Relaxed point defects in MgIn2N2 (R-3m)

Each is one defect in a periodic cell, named by the atoms that it adds and removes. Nearby atoms may have rearranged, and its site needn't be the most stable one. Unless it was free, the lattice is the bulk crystal's, which may come from another functional.

One interstitial Fe atom (FeIn24Mg12N24, charge +2, atomic moments summing to 3.7 μB), loosely relaxed in r2SCAN:
61
Lattice="-4.9581 8.5877 0 -6.6108 1.9084 -7.6938 -8.2635 0.9542 7.6938" pbc="T T T"
N -8.276 2.822 -6.366
N -9.836 5.797 -6.397
N -11.634 8.622 -6.354
In -6.623 3.823 -5.251
In -9.901 3.842 -5.232
In -11.555 6.694 -5.232
In -13.278 9.527 -5.245
In -9.924 9.536 -5.249
In -8.207 6.692 -4.891
In -13.171 9.559 -2.491
In -9.908 3.814 -2.422
In -6.629 3.818 -2.449
In -11.546 6.666 -2.423
In -9.909 9.517 -2.446
In -8.276 6.662 -2.236
N -6.586 1.909 -1.312
N -3.298 1.862 -1.309
N -11.575 4.75 -1.284
N -4.996 4.785 -1.322
N -13.192 7.637 -1.311
N -6.589 7.633 -1.264
N -14.851 10.483 -1.304
N -8.269 4.729 -1.236
N -9.94 7.636 -1.24
Mg -1.642 2.397 -0.08
Mg -3.785 5.981 -0.086
Mg -14.451 8.803 -0.073
Mg -0.009 0.006 0.002
Mg -4.984 2.848 -0.013
Mg -11.568 2.877 -0.004
Mg -8.215 2.913 0.01
Mg -13.193 5.697 -0.013
Mg -6.673 5.69 0.049
Mg -11.487 8.599 0.005
Mg -8.311 8.574 0.047
Mg -9.973 5.69 0.059
Fe -16.618 7.649 0.306
N -4.927 0.98 1.309
N -13.239 3.813 1.3
N -9.936 3.803 1.312
N -6.579 3.837 1.307
N -11.59 6.675 1.309
N -8.3 6.667 1.303
N -14.97 6.75 1.308
N -16.525 9.447 1.338
N -13.143 9.593 1.302
In -9.903 1.899 2.423
In -13.224 7.654 2.411
In -6.567 1.936 2.461
In -11.593 4.759 2.458
In -8.275 4.757 2.451
In -9.935 7.637 2.457
In -9.914 1.856 5.193
In -6.611 1.891 5.249
In -11.631 4.727 5.233
In -8.199 4.723 5.233
In -13.272 7.649 5.174
In -9.918 7.672 5.243
N -9.91 5.69 6.156
N -8.259 2.819 6.397
N -11.604 8.581 6.387

One interstitial Fe atom (FeIn24Mg12N24, charge +4, atomic moments summing to 3.6 μB), loosely relaxed in r2SCAN:
61
Lattice="-4.9581 8.5877 0 -6.6108 1.9084 -7.6938 -8.2635 0.9542 7.6938" pbc="T T T"
N -8.274 2.819 -6.367
N -9.731 5.794 -6.434
N -11.592 8.597 -6.376
In -13.264 9.511 -5.269
In -9.95 9.565 -5.256
In -9.893 3.808 -5.224
In -6.643 3.791 -5.236
In -11.573 6.711 -5.224
In -8.317 6.774 -4.726
In -13.167 9.563 -2.529
In -9.898 3.834 -2.437
In -6.619 3.822 -2.442
In -11.547 6.671 -2.425
In -9.91 9.51 -2.45
In -8.265 6.662 -2.107
N -6.596 1.902 -1.327
N -3.304 1.859 -1.33
N -11.575 4.757 -1.313
N -4.97 4.766 -1.316
N -13.21 7.631 -1.33
N -14.847 10.511 -1.345
N -8.259 4.715 -1.226
N -9.96 7.645 -1.229
N -6.566 7.638 -1.243
Mg -1.668 2.365 -0.126
Mg -5.016 2.815 -0.052
Mg -11.557 2.915 -0.058
Mg -13.163 5.684 -0.064
Mg -3.688 5.945 -0.115
Mg -14.464 8.844 -0.148
Mg -8.223 2.906 -0.013
Mg -11.511 8.599 -0.006
Mg -9.979 5.69 0.061
Mg -6.635 5.674 0.055
Mg -8.323 8.578 0.062
Fe -16.499 7.59 0.519
N -16.526 9.389 1.236
N -4.927 0.995 1.311
N -13.246 3.83 1.288
N -9.946 3.797 1.3
N -6.557 3.836 1.316
N -11.63 6.684 1.304
N -8.308 6.66 1.304
N -15.053 6.761 1.308
N -13.171 9.584 1.287
In -9.898 1.914 2.406
In -8.287 4.76 2.446
In -13.218 7.683 2.422
In -6.578 1.933 2.453
In -11.596 4.772 2.459
In -9.943 7.637 2.452
In -9.921 1.832 5.175
In -6.621 1.896 5.225
In -11.606 4.731 5.244
In -8.232 4.736 5.242
In -13.271 7.634 5.19
In -9.915 7.678 5.236
N -8.272 2.831 6.372
N -9.928 5.74 6.378
N -11.595 8.588 6.363
Mg -13.218 9.533 7.678

One interstitial Fe atom (FeIn24Mg12N24, atomic moments summing to 1.9 μB), loosely relaxed in r2SCAN:
61
Lattice="-4.9581 8.5877 0 -6.6108 1.9084 -7.6938 -8.2635 0.9542 7.6938" pbc="T T T"
N -8.236 2.848 -6.451
N -9.92 5.733 -6.516
N -11.58 8.631 -6.456
In -9.903 3.745 -5.377
In -11.66 6.739 -5.403
In -8.196 6.713 -5.384
In -13.215 9.556 -5.263
In -6.627 3.821 -5.238
In -9.921 9.519 -5.246
Fe -9.965 5.737 -3.942
In -13.207 9.558 -2.454
In -6.625 3.82 -2.433
In -8.254 6.673 -2.362
In -9.918 9.515 -2.439
In -9.905 3.803 -2.329
In -11.604 6.698 -2.301
N -6.608 1.903 -1.302
N -3.304 1.896 -1.314
N -4.963 4.77 -1.307
N -6.611 7.629 -1.31
N -13.244 7.659 -1.284
N -14.865 10.483 -1.294
N -11.615 4.747 -1.175
N -8.234 4.75 -1.19
N -9.916 7.662 -1.194
Mg -14.871 2.867 -0.003
Mg -11.589 2.866 0.027
Mg -8.242 2.869 0.022
Mg -4.964 2.853 -0.038
Mg -13.24 5.702 0.04
Mg -6.634 5.733 -0.023
Mg -14.842 8.606 -0.029
Mg -11.56 8.618 0.029
Mg -8.267 8.575 -0.016
Mg -9.923 5.723 0.053
N -4.978 0.943 1.275
N -13.238 3.804 1.319
N -9.925 3.827 1.322
N -6.649 3.802 1.271
N -14.831 6.669 1.255
N -11.566 6.678 1.324
N -8.256 6.689 1.314
N -16.512 9.583 1.251
N -13.21 9.552 1.3
In -9.91 1.917 2.434
In -8.276 4.776 2.445
In -13.211 7.64 2.44
In -9.918 7.633 2.447
In -6.594 1.922 2.457
In -11.592 4.762 2.457
In -9.918 1.902 5.239
In -11.576 4.764 5.249
In -8.263 4.768 5.25
In -13.22 7.627 5.242
In -9.911 7.638 5.249
In -6.595 1.911 5.274
N -8.272 2.856 6.385
N -9.912 5.724 6.377
N -11.572 8.578 6.386
Mg -9.904 3.805 7.653
Mg -11.57 6.688 7.655

One interstitial Fe atom (FeIn24Mg12N24, charge -2), loosely relaxed in r2SCAN:
61
Lattice="-4.9581 8.5877 0 -6.6108 1.9084 -7.6938 -8.2635 0.9542 7.6938" pbc="T T T"
N -8.239 2.827 -6.481
N -9.917 5.726 -6.5
N -11.596 8.633 -6.475
In -9.918 3.71 -5.354
In -11.673 6.735 -5.362
In -8.158 6.744 -5.396
In -13.21 9.556 -5.269
In -6.668 3.847 -5.236
In -9.928 9.485 -5.233
Fe -9.905 5.741 -4.116
In -13.193 9.56 -2.453
In -6.635 3.831 -2.424
In -9.922 3.909 -2.37
In -11.486 6.637 -2.356
In -8.351 6.628 -2.377
In -9.914 9.508 -2.42
N -6.606 1.911 -1.3
N -3.294 1.91 -1.3
N -4.949 4.771 -1.298
N -13.191 7.644 -1.318
N -6.645 7.608 -1.335
N -14.854 10.512 -1.32
N -11.641 4.729 -1.108
N -8.218 4.731 -1.136
N -9.913 7.695 -1.124
Mg -11.59 2.877 0.028
Mg -8.249 2.874 0.011
Mg -4.962 2.861 -0.01
Mg -13.22 5.704 0.028
Mg -6.641 5.723 -0.019
Mg -14.826 8.618 -0.046
Mg -11.546 8.603 0.018
Mg -8.28 8.566 -0.017
Mg -4.965 8.587 0.001
Mg -9.927 5.723 0.065
N -14.804 6.678 1.212
N -16.503 9.613 1.218
N -5.009 0.935 1.276
N -13.267 3.796 1.343
N -9.931 3.828 1.345
N -6.665 3.798 1.26
N -11.568 6.667 1.348
N -8.264 6.684 1.338
N -13.217 9.551 1.287
In -9.907 1.916 2.437
In -13.214 7.646 2.435
In -6.579 1.938 2.476
In -11.615 4.747 2.466
In -8.271 4.768 2.45
In -9.926 7.639 2.452
In -9.929 1.888 5.244
In -13.241 7.627 5.245
In -6.584 1.922 5.278
In -11.57 4.766 5.254
In -8.231 4.765 5.257
In -9.906 7.661 5.257
N -8.283 2.852 6.384
N -9.895 5.734 6.374
N -11.586 8.573 6.388
Mg -9.918 3.81 7.67
Mg -11.579 6.681 7.672

One interstitial Fe atom (FeIn24Mg12N24, charge -1, atomic moments summing to 1.2 μB), loosely relaxed in r2SCAN:
61
Lattice="-4.9581 8.5877 0 -6.6108 1.9084 -7.6938 -8.2635 0.9542 7.6938" pbc="T T T"
N -8.248 2.84 -6.457
N -9.91 5.744 -6.52
N -11.59 8.628 -6.457
In -9.923 3.746 -5.361
In -11.682 6.722 -5.388
In -8.139 6.734 -5.432
In -13.219 9.554 -5.26
In -6.652 3.831 -5.238
In -9.925 9.502 -5.246
Fe -9.896 5.794 -4.038
In -13.2 9.558 -2.461
In -6.636 3.825 -2.432
In -9.93 3.875 -2.353
In -9.918 9.496 -2.431
In -11.544 6.652 -2.322
In -8.293 6.651 -2.333
N -6.602 1.904 -1.312
N -3.306 1.899 -1.315
N -4.96 4.767 -1.31
N -13.214 7.65 -1.308
N -6.624 7.617 -1.31
N -14.856 10.508 -1.316
N -8.224 4.732 -1.156
N -11.643 4.731 -1.128
N -9.917 7.68 -1.142
Mg -14.817 8.618 -0.056
Mg -11.59 2.875 0.028
Mg -8.243 2.872 0.012
Mg -4.962 2.855 -0.033
Mg -13.229 5.695 0.033
Mg -6.646 5.728 -0.021
Mg -11.547 8.614 0.022
Mg -8.281 8.57 -0.01
Mg -4.967 8.585 0.005
Mg -9.929 5.72 0.077
N -14.803 6.665 1.219
N -16.505 9.602 1.228
N -4.999 0.947 1.28
N -13.257 3.798 1.344
N -9.929 3.828 1.338
N -6.665 3.794 1.258
N -11.565 6.673 1.342
N -8.262 6.684 1.328
N -13.213 9.551 1.291
In -9.904 1.917 2.438
In -13.208 7.644 2.441
In -6.59 1.931 2.471
In -11.601 4.755 2.467
In -8.273 4.77 2.453
In -9.92 7.642 2.453
In -9.926 1.889 5.24
In -13.231 7.627 5.243
In -6.599 1.911 5.277
In -11.571 4.766 5.251
In -8.245 4.761 5.252
In -9.908 7.652 5.253
N -8.285 2.846 6.388
N -9.901 5.728 6.375
N -11.582 8.572 6.393
Mg -9.914 3.8 7.651
Mg -11.576 6.681 7.655

One interstitial Fe atom (FeIn24Mg12N24, charge +1, atomic moments summing to 3 μB), loosely relaxed in r2SCAN:
61
Lattice="-4.9581 8.5877 0 -6.6108 1.9084 -7.6938 -8.2635 0.9542 7.6938" pbc="T T T"
N -8.281 2.827 -6.385
N -9.804 5.791 -6.404
N -11.64 8.614 -6.347
In -6.63 3.82 -5.255
In -13.281 9.53 -5.251
In -9.903 3.836 -5.232
In -11.546 6.677 -5.231
In -9.933 9.532 -5.241
In -8.262 6.602 -4.939
In -13.149 9.554 -2.518
In -9.909 3.805 -2.422
In -6.641 3.808 -2.445
In -11.531 6.657 -2.431
In -9.91 9.513 -2.438
In -8.277 6.667 -2.252
N -6.594 1.901 -1.289
N -3.311 1.874 -1.287
N -11.579 4.736 -1.283
N -5.015 4.775 -1.326
N -13.169 7.625 -1.323
N -6.602 7.627 -1.252
N -14.831 10.468 -1.315
N -8.276 4.735 -1.233
N -9.93 7.628 -1.228
Mg -3.821 5.93 -0.077
Mg -14.351 8.805 -0.093
Mg -0.027 0.018 0.011
Mg -1.665 2.525 -0.033
Mg -4.988 2.839 -0.012
Mg -11.57 2.852 0.001
Mg -8.209 2.914 0.02
Mg -13.196 5.688 -0.019
Mg -6.7 5.691 0.047
Mg -11.456 8.592 0.014
Mg -8.299 8.579 0.044
Mg -9.958 5.689 0.054
Fe -16.524 7.886 0.262
N -4.931 0.974 1.315
N -13.25 3.81 1.3
N -9.924 3.795 1.313
N -6.583 3.834 1.31
N -14.993 6.736 1.283
N -11.589 6.671 1.307
N -8.304 6.66 1.305
N -16.536 9.533 1.279
N -13.135 9.588 1.33
In -9.908 1.891 2.44
In -11.595 4.747 2.45
In -13.241 7.631 2.408
In -6.56 1.936 2.481
In -8.272 4.756 2.462
In -9.934 7.629 2.461
In -9.921 1.872 5.226
In -11.641 4.722 5.228
In -8.196 4.717 5.232
In -13.282 7.653 5.178
In -9.919 7.659 5.246
In -6.623 1.878 5.258
N -9.918 5.663 6.137
N -8.264 2.832 6.42
N -11.611 8.561 6.398

One interstitial Fe atom (FeIn24Mg12N24, charge +3, atomic moments summing to 4.5 μB), loosely relaxed in r2SCAN:
61
Lattice="-4.9581 8.5877 0 -6.6108 1.9084 -7.6938 -8.2635 0.9542 7.6938" pbc="T T T"
N -8.277 2.834 -6.377
N -9.796 5.813 -6.415
N -11.614 8.607 -6.368
In -6.63 3.805 -5.255
In -13.269 9.526 -5.269
In -9.947 9.548 -5.253
In -9.902 3.822 -5.236
In -11.569 6.699 -5.233
In -8.282 6.671 -4.767
In -13.164 9.566 -2.523
In -9.906 3.825 -2.43
In -6.625 3.824 -2.447
In -11.544 6.668 -2.431
In -9.91 9.519 -2.447
In -8.271 6.669 -2.141
N -6.595 1.91 -1.321
N -3.304 1.866 -1.322
N -11.577 4.754 -1.304
N -4.989 4.775 -1.32
N -13.19 7.636 -1.334
N -6.575 7.642 -1.251
N -14.846 10.499 -1.331
N -8.267 4.722 -1.231
N -9.954 7.646 -1.234
Mg -1.661 2.411 -0.12
Mg -3.736 5.944 -0.105
Mg -14.429 8.821 -0.134
Mg -5 2.84 -0.029
Mg -11.566 2.891 -0.032
Mg -8.218 2.909 -0.002
Mg -13.176 5.693 -0.041
Mg -11.493 8.598 -0.002
Mg -9.98 5.687 0.064
Mg -6.658 5.682 0.058
Mg -8.316 8.584 0.054
Fe -16.52 7.665 0.479
N -4.929 0.986 1.313
N -13.244 3.817 1.29
N -9.943 3.791 1.306
N -6.577 3.832 1.313
N -11.602 6.673 1.306
N -8.303 6.661 1.302
N -14.995 6.76 1.289
N -16.541 9.43 1.282
N -13.157 9.58 1.296
In -9.898 1.899 2.41
In -13.219 7.657 2.41
In -6.576 1.932 2.459
In -11.594 4.759 2.458
In -8.283 4.755 2.452
In -9.938 7.631 2.457
In -9.924 1.845 5.182
In -6.616 1.89 5.235
In -11.612 4.74 5.244
In -8.221 4.738 5.237
In -13.274 7.641 5.181
In -9.915 7.661 5.245
N -9.913 5.699 6.302
N -8.27 2.826 6.375
N -11.599 8.579 6.372
Mg -8.269 0.956 7.682
